Relaxed structures: Hg0.25Mg0.75S/Zn0.4375Cd0.5625S0.75Te0.25 on GaAs(110)

Each layer is strained to the substrate's lattice, and an alloy is one quasirandom cell.

Bulk Hg0.25Mg0.75S, strained in its (110) plane (4 Hg, 12 Mg and 16 S atoms), relaxed in r2SCAN+rVV10:
32
Lattice="7.9917 0 0 0 11.302 0 0 0 8.1577" pbc="T T T"
S 1.998 4.291 0.947
S 5.993 4.283 0.939
S 2.068 9.858 0.948
Hg 7.955 11.293 0.934
Mg 3.998 0.024 0.966
Mg 3.996 5.678 1.019
Mg 7.99 5.678 1.017
S 5.894 9.796 0.997
S 4 1.269 3.056
S 7.99 1.334 3.096
Hg 2.022 2.884 3.075
Hg 5.973 2.898 3.074
S 4.094 6.967 3.085
S 7.917 6.999 3.065
Hg 2.024 8.468 3.086
Mg 5.993 8.5 3.061
Mg 7.985 5.687 5.122
S 5.999 9.855 5.106
Mg 4.015 11.289 5.128
Mg 7.99 11.272 5.099
S 1.997 4.31 5.185
S 5.99 4.299 5.194
Mg 3.997 5.679 5.152
S 2.008 9.913 5.194
S 7.987 1.475 7.021
S 3.997 1.423 7.121
Mg 2.003 2.845 7.137
Mg 5.984 2.84 7.137
S -0.001 7.063 7.148
Mg 1.999 8.447 7.138
Mg 5.993 8.456 7.122
S 3.996 7.059 7.155

Bulk Zn0.4375Cd0.5625S0.75Te0.25, strained in its (110) plane (9 Cd, 12 S, 4 Te and 7 Zn atoms), relaxed in r2SCAN+rVV10:
32
Lattice="7.9917 0 0 0 11.302 0 0 0 8.4341" pbc="T T T"
Zn 3.794 11.199 0.907
S 5.86 4.406 1.016
S 2.067 9.692 1.024
Cd 0.254 0.12 1.087
Cd 0.045 5.708 1.101
Zn 3.91 5.709 1.108
Te 5.981 9.876 1.088
S 2.1 4.248 1.183
Cd 6.014 2.86 3.001
S 3.938 7.123 3
S 0.16 1.554 3.144
S 0.08 7.268 3.104
Zn 5.961 8.309 3.112
Zn 2.066 8.549 3.112
Te 3.82 1.234 3.16
Zn 1.958 3.003 3.151
S 2.013 4.172 5.146
Cd 0.206 0.112 5.242
Cd 0.202 5.902 5.203
Cd 3.819 5.914 5.22
Te 5.956 9.797 5.211
Te 6 4.284 5.342
S 2.066 9.646 5.301
Zn 3.8 11.186 5.432
S 3.835 1.172 7.395
S 0.065 1.444 7.399
Cd 2.043 3.002 7.391
S 0.232 7.063 7.419
Cd 5.976 8.154 7.401
Zn 2.032 8.502 7.425
S 3.777 6.955 7.543
Cd 5.869 2.669 7.578

A superlattice of the two layers (18 Cd, 8 Hg, 24 Mg, 56 S, 8 Te and 14 Zn atoms), relaxed in r2SCAN:
128
Lattice="7.9917 0 0 0 11.302 0 0 0 33.1835" pbc="T T T"
S 2.064 9.777 0.883
S 2.015 4.253 1.017
S 5.982 4.293 1.021
Mg 3.97 5.662 1.048
Hg 7.981 11.235 0.991
Mg 3.962 11.251 1.014
Mg 0.032 5.63 1.062
S 5.892 9.81 1.209
S 3.997 1.237 3.076
Hg 2.009 2.825 3.138
Hg 5.972 2.878 3.144
S 4.082 6.939 3.121
S 7.913 6.947 3.116
Hg 2.006 8.434 3.064
S 7.975 1.298 3.151
Mg 5.994 8.437 3.193
S 1.997 4.273 5.237
Mg 3.987 5.646 5.172
Mg 7.986 5.641 5.169
S 5.986 9.838 5.184
S 1.998 9.881 5.193
Mg 7.976 11.24 5.158
Mg 4.004 11.263 5.153
S 5.98 4.274 5.263
S 7.984 1.448 7.072
Mg 1.995 8.422 7.148
S 3.989 1.372 7.163
Mg 2.011 2.799 7.177
Mg 5.967 2.789 7.183
S 3.984 7.028 7.178
S 7.984 7.046 7.165
Mg 5.977 8.421 7.158
S 1.996 4.263 9.13
S 5.984 4.259 9.122
S 2.063 9.817 9.136
Hg 7.956 11.264 9.147
Mg 7.986 5.646 9.165
Mg 3.99 5.655 9.199
S 5.89 9.77 9.168
Mg 3.992 11.281 9.171
S 3.992 1.238 11.245
Hg 2.009 2.837 11.246
S 7.911 6.965 11.212
Mg 5.989 8.463 11.204
S 7.978 1.296 11.313
Hg 5.967 2.866 11.25
S 4.077 6.952 11.27
Hg 2.003 8.464 11.309
Mg 0.003 5.596 13.223
S 5.977 9.862 13.195
Mg 3.974 5.631 13.306
Mg 3.999 11.291 13.333
S 2.005 4.254 13.365
S 5.969 4.261 13.376
S 1.996 9.921 13.422
Mg 7.968 11.281 13.356
Mg 5.965 8.284 15.038
S 0.044 7.064 15.147
S 0.007 1.55 15.246
S 3.946 6.966 15.347
S 3.951 1.392 15.357
Mg 5.936 2.841 15.356
Mg 2.024 2.89 15.382
Mg 2.016 8.45 15.361
S 5.89 4.393 17.24
Te 5.969 9.847 17.243
Zn 3.837 11.286 17.239
Cd 0.032 5.771 17.33
Cd 0.183 0.171 17.369
S 2.095 4.289 17.419
Zn 3.959 5.718 17.358
S 2.07 9.799 17.409
Cd 6.034 2.901 19.259
S 3.942 7.141 19.256
Zn 5.965 8.334 19.321
S 0.177 1.599 19.426
Zn 1.969 3.07 19.413
S 0.094 7.301 19.358
Zn 2.08 8.598 19.437
Te 3.836 1.295 19.489
S 2.02 4.221 21.422
Te 5.959 9.812 21.443
Cd 0.204 0.133 21.507
Cd 0.205 5.953 21.475
Cd 3.838 5.954 21.492
Te 6.015 4.321 21.606
S 2.078 9.681 21.608
Zn 3.817 11.217 21.738
S 3.858 1.199 23.7
S 0.075 1.464 23.665
Cd 2.052 3.023 23.658
S 0.236 7.096 23.709
Cd 5.993 8.219 23.68
Zn 2.041 8.523 23.718
Cd 5.887 2.707 23.844
S 3.799 6.995 23.818
S 5.87 4.433 25.727
S 2.072 9.723 25.745
Zn 3.801 11.231 25.656
Cd 0.254 0.147 25.789
Cd 0.051 5.742 25.835
Zn 3.919 5.732 25.812
Te 5.984 9.896 25.847
S 2.108 4.276 25.888
Cd 6.019 2.895 27.719
S 3.94 7.138 27.708
S 0.168 1.595 27.84
Zn 2.065 8.559 27.82
Te 3.82 1.274 27.9
Zn 1.96 3.057 27.875
S 0.086 7.273 27.865
Zn 5.966 8.31 27.868
Cd 0.194 0.1 29.888
S 1.991 4.231 29.873
Cd 3.833 5.949 29.94
Cd 0.189 5.992 30.038
S 2.064 9.658 29.988
Te 5.959 9.776 30
Te 6.017 4.325 30.057
Zn 3.813 11.188 30.146
Cd 2.032 2.924 32.046
S 3.894 1.182 32.093
S 0.056 1.357 32.089
Zn 2.024 8.52 32.11
S 3.827 7.054 32.219
Cd 5.919 2.671 32.251
S 0.19 7.097 32.302
Cd 5.999 8.347 32.35
